Relaxed structures from a DFT study of gaseous Nb(SH)2; name: bis(sulfanyl)niobium

They can include metastable forms and fragments. An ion may have rearranged or come apart. Learned potentials proposed many of the starting structures.

The neutral form of Nb(SH)2 (2 H, 1 Nb and 2 S atoms, quartet), relaxed in ωB97X-D3(BJ):
5
pbc="F F F"
Nb 0.168 0.122 0.058
S 0.429 -0.753 -2.11
H 1.318 0.245 -2.327
S -1.451 0.018 1.761
H -0.463 0.368 2.619

The cation of Nb(SH)2 (2 H, 1 Nb and 2 S atoms, charge +1, triplet), relaxed in ωB97X-D3(BJ):
5
pbc="F F F"
Nb 0.87 0.656 0.486
S 0.382 -0.598 -1.326
H 1.656 -0.743 -1.758
S -1.018 0.628 1.725
H -1.89 0.057 0.873

The anion of Nb(SH)2 (2 H, 1 Nb and 2 S atoms, charge -1, quintet), relaxed in ωB97X-D3(BJ):
5
pbc="F F F"
Nb 0.005 -0.822 0.062
S 0.553 -0.438 -2.305
H 1.482 0.525 -2.161
S -1.407 -0.123 1.952
H -0.633 0.857 2.452
